Relaxed structures: I4/mmm In(101) on P63/mmc Pm(0001)

9 cells of In(101) on 7 of Pm(0001), with [010] along [5-4-10]; the film is strained by −2.4% and −3.0% in the plane and +4.4% along its normal. The learned potential PET-MAD placed the film on the substrate, for up to three pairs of terminations. DFT then relaxed up to 6 Å on each side of the interface, with the rest of the substrate held and the rest of the film rigid, and the same atoms of each slab alone.

The interface (In45Pm28), relaxed in r2SCAN+rVV10:
73
Lattice="-1.8302 9.5102 0 -7.321 -6.3401 0 0 0 35.84" pbc="T T F"
Pm -7.306 -4.234 6.535
Pm -5.476 -1.064 6.535
Pm -1.815 -1.063 6.535
Pm -7.306 2.107 6.535
Pm -3.645 2.107 6.535
Pm -5.476 5.277 6.535
Pm -1.815 5.277 6.535
Pm -5.472 -3.179 9.392
Pm -7.302 -0.009 9.392
Pm -3.641 -0.009 9.392
Pm -9.132 3.161 9.392
Pm -5.472 3.161 9.392
Pm -1.811 3.161 9.392
Pm -3.641 6.331 9.392
Pm -7.311 -2.194 12.28
Pm -3.703 -2.126 12.335
Pm -5.393 1.05 12.27
Pm -3.593 4.244 12.335
Pm -1.845 7.427 12.28
Pm -7.292 4.143 12.353
Pm -1.809 1.028 12.491
Pm -7.3 0.022 14.928
Pm -5.581 -3.285 15.212
Pm -5.298 3.2 15.193
Pm -3.702 6.52 15.165
Pm -3.822 -0.069 15.474
Pm -8.964 3.066 15.489
Pm -1.793 3.403 15.457
In -6.64 -1.534 17.669
In -6.234 1.389 17.693
In -1.667 6.609 17.689
In -3.884 -2.49 17.877
In -3.809 4.688 17.922
In -7.673 -4.265 18.042
In -3.335 1.858 18.027
In -6.809 4.217 17.955
In -1.705 -0.656 18.091
In -6.295 -1.159 20.625
In -6.853 1.96 20.658
In -1.997 6.005 20.692
In -5.705 -4.396 20.776
In -3.258 -2.357 20.821
In -3.842 0.796 20.849
In -1.396 2.869 20.784
In -4.483 3.981 20.798
In -0.71 -0.375 20.915
In -6.691 -3.736 23.667
In -4.25 -1.622 23.667
In -7.301 -0.566 23.667
In -1.81 0.491 23.667
In -4.86 1.548 23.667
In -7.911 2.604 23.667
In -2.42 3.661 23.667
In -5.471 4.718 23.667
In -3.03 6.831 23.667
In -7.316 -5.503 26.443
In -4.875 -3.39 26.443
In -7.926 -2.333 26.443
In -2.435 -1.276 26.443
In -5.486 -0.22 26.443
In -8.536 0.837 26.443
In -3.045 1.894 26.443
In -6.096 2.95 26.443
In -3.655 5.064 26.443
In -6.115 -1.98 29.222
In -3.675 0.133 29.222
In -6.725 1.19 29.222
In -1.234 2.247 29.222
In -4.285 3.303 29.222
In -7.335 4.36 29.222
In -1.844 5.417 29.222
In -4.895 6.473 29.222
In -2.455 8.587 29.222

The strained slab of I4/mmm In(101) alone (In45), relaxed in r2SCAN+rVV10:
45
Lattice="-1.8302 9.5102 0 -7.321 -6.3401 0 0 0 25.6" pbc="T T F"
In -7.398 -4.655 7.13
In -4.96 -2.539 7.13
In -8.005 -1.479 7.128
In -2.52 -0.426 7.135
In -5.565 0.636 7.128
In -8.617 1.69 7.127
In -3.121 2.748 7.128
In -6.174 3.803 7.131
In -3.736 5.917 7.132
In -5.648 -4.495 9.964
In -3.209 -2.383 9.964
In -6.259 -1.324 9.962
In -0.768 -0.27 9.964
In -3.82 0.789 9.964
In -6.869 1.846 9.961
In -1.376 2.9 9.963
In -4.426 3.958 9.963
In -1.986 6.071 9.963
In -6.856 -3.065 12.797
In -4.416 -0.951 12.797
In -7.466 0.106 12.797
In -1.975 1.162 12.797
In -5.026 2.219 12.797
In -8.076 3.276 12.797
In -2.585 4.332 12.797
In -5.636 5.389 12.797
In -3.196 7.502 12.797
In -7.481 -4.832 15.573
In -5.041 -2.719 15.573
In -8.091 -1.662 15.573
In -2.6 -0.605 15.573
In -5.651 0.451 15.573
In -8.701 1.508 15.573
In -3.211 2.565 15.573
In -6.261 3.622 15.573
In -3.821 5.735 15.573
In -5.67 -4.479 18.352
In -3.23 -2.366 18.352
In -6.28 -1.309 18.352
In -0.79 -0.252 18.352
In -3.84 0.804 18.352
In -6.89 1.861 18.352
In -1.4 2.918 18.352
In -4.45 3.974 18.352
In -2.01 6.088 18.352
